Relaxed surfaces of Ba3Pt4As4 (Immm)

Miller indices refer to the conventional cell with roughly a = 4.5 Å, b = 4.8 Å, c = 25.0 Å. A slab's termination, or an adsorbate's site, needn't be the most stable one. Unless it was free, the lattice is the bulk crystal's, which may come from another functional.

A (017) slab (16 As, 12 Ba and 16 Pt atoms), relaxed in r2SCAN:
44
Lattice="4.5017 0 0 2.2509 20.6345 0 0 0 25.7637" pbc="T T F"
As 2.25 16.885 7.944
As 4.501 10.882 8.232
Ba 2.252 13.578 8.462
Pt 2.251 4.776 8.586
Ba 4.501 7.573 8.64
Ba 2.252 1.532 8.681
Pt 2.252 19.263 8.657
Pt 2.251 10.259 8.831
Pt 4.503 16.302 9.053
As 4.502 4.173 9.159
As 4.503 18.786 9.314
As 4.502 0.134 10.7
As 4.501 14.634 10.887
Pt 2.251 8.64 11.024
Pt 4.503 2.654 11.218
Ba 4.502 11.304 11.509
Ba 2.251 17.311 11.495
Pt 4.502 20.054 11.563
Ba 2.251 5.368 11.663
Pt 2.25 13.946 11.714
As 4.502 7.914 11.977
As 2.251 1.919 12.192
As 4.501 3.814 13.571
As 4.502 18.454 13.786
Pt 2.252 12.422 14.05
Ba 4.502 0.365 14.101
Pt 4.501 6.314 14.201
Ba 2.251 9.057 14.269
Ba 4.501 15.063 14.255
Pt 2.25 3.079 14.546
Pt 2.251 17.727 14.74
As 4.503 11.733 14.877
As 2.25 5.599 15.064
As 4.501 7.582 16.45
As 2.251 1.56 16.605
Pt 4.5 10.065 16.711
Pt 2.251 16.109 16.932
Ba 4.501 4.201 17.082
Pt 2.25 7.104 17.107
Ba 4.502 18.795 17.124
Pt 4.502 0.957 17.178
Ba 2.25 12.79 17.302
As 4.502 15.486 17.531
As 2.251 9.483 17.819

A (015) slab (16 As, 12 Ba and 16 Pt atoms), relaxed in r2SCAN:
44
Lattice="4.5017 0 0 2.2509 17.1037 0 0 0 29.262" pbc="T T F"
Pt 4.502 4.468 8.188
As 2.251 3.695 8.505
Ba 2.251 7.094 8.568
Pt 2.251 10.3 9.039
As 4.502 9.529 9.413
Ba 4.502 12.928 9.5
As 4.502 16.215 9.714
Ba 4.502 1.736 10.17
Pt 2.251 15.505 10.161
As 4.502 5.321 10.449
Pt 2.251 4.447 11.067
Pt 4.502 7.724 11.282
As 2.251 6.855 12.096
Ba 2.251 10.37 12.115
Pt 2.251 13.643 12.098
As 2.251 2.515 12.841
As 4.502 12.84 12.926
Ba 4.502 16.236 13.009
Pt 4.502 1.739 13.583
As 4.502 8.531 13.72
Ba 4.502 5.051 13.833
Pt 2.251 7.702 14.509
Pt 4.502 10.9 14.753
Ba 2.251 13.552 15.429
As 2.251 10.071 15.542
Pt 2.251 16.863 15.679
Ba 2.251 2.367 16.253
As 2.251 5.762 16.336
As 4.502 16.087 16.421
Ba 4.502 8.232 17.147
Pt 4.502 4.959 17.164
As 4.502 11.747 17.166
Pt 2.251 10.878 17.98
Pt 4.502 14.156 18.195
As 2.251 13.281 18.813
Pt 4.502 3.098 19.101
Ba 2.251 16.866 19.092
As 2.251 2.388 19.548
Ba 2.251 5.674 19.762
As 2.251 9.074 19.849
Pt 4.502 8.302 20.223
Ba 4.502 11.508 20.694
As 4.502 14.908 20.757
Pt 2.251 14.134 21.074

A (114) slab (16 As, 12 Ba and 16 Pt atoms), relaxed in r2SCAN:
44
Lattice="6.5171 0 0 2.9605 14.0045 0 0 0 26.3124" pbc="T T F"
Pt 1.564 7.293 8.519
Ba 4.739 8.408 8.524
As 6.603 5.358 8.623
Pt 2.908 11.383 8.637
As 3.226 5.469 8.698
As 1.679 1.479 8.777
Ba 6.289 12.477 8.937
Ba 4.955 2.542 8.974
As 7.958 9.581 9.142
Pt 3.182 13.778 9.508
Pt 1.728 3.787 9.748
Pt 4.984 5.642 10.594
Pt 6.424 9.679 11.042
As 5.084 0.009 11.375
Ba 1.693 6.914 11.567
As 3.424 3.971 11.666
As 6.648 3.982 11.674
Ba 3.239 10.974 11.783
As 4.883 8.003 12.006
Ba 1.869 1.011 12.103
Pt 6.563 12.208 12.289
Pt 5.097 2.275 12.656
Pt 1.867 4.163 13.657
Pt 3.362 8.234 14.024
Ba 5.095 5.427 14.209
As 5.042 12.44 14.306
Ba 6.685 9.468 14.53
As 3.54 2.468 14.647
As 6.833 2.457 14.638
Ba 8.231 13.529 14.746
As 1.88 6.429 14.937
Pt 3.5 10.764 15.271
Pt 1.98 0.796 15.719
Pt 5.236 2.651 16.564
Pt 6.743 6.665 16.805
As 8.484 10.862 17.17
Ba 2.009 3.896 17.339
Ba 3.636 7.966 17.376
As 5.285 4.96 17.535
As 3.738 0.969 17.615
As 0.362 1.08 17.69
Pt 7.017 9.06 17.675
Ba 5.186 12.034 17.788
Pt 8.361 13.149 17.793

A (013) slab (12 As, 9 Ba and 12 Pt atoms), relaxed in r2SCAN:
33
Lattice="4.5017 0 0 2.2509 14.2726 0 0 0 28.5345" pbc="T T F"
Ba 4.502 10.899 8.106
Pt 4.502 14 9.011
As 2.251 8.748 9.238
As 2.251 13.216 9.26
Pt 4.502 7.904 10.011
Ba 4.502 2.323 10.15
Pt 2.251 10.958 10.622
As 4.502 5.59 10.866
As 4.502 10.041 11.263
Pt 2.251 4.744 11.363
Ba 4.502 13.438 12.068
Ba 2.251 7.852 12.581
Pt 2.251 2.402 12.762
As 2.251 11.257 13.226
As 4.502 1.399 13.36
Pt 4.502 10.274 13.795
Ba 4.502 4.668 14.267
Pt 2.251 13.334 14.74
As 4.502 7.937 15.175
As 4.502 12.351 15.308
Pt 2.251 6.933 15.772
Ba 2.251 1.484 15.954
Ba 2.251 10.171 16.466
Pt 2.251 4.591 17.172
As 2.251 13.567 17.272
As 4.502 3.746 17.668
Pt 4.502 12.65 17.913
Ba 4.502 7.012 18.385
Pt 4.502 1.431 18.523
As 2.251 0.588 19.297
As 4.502 10.392 19.275
Pt 2.251 9.609 19.524
Ba 2.251 12.71 20.429
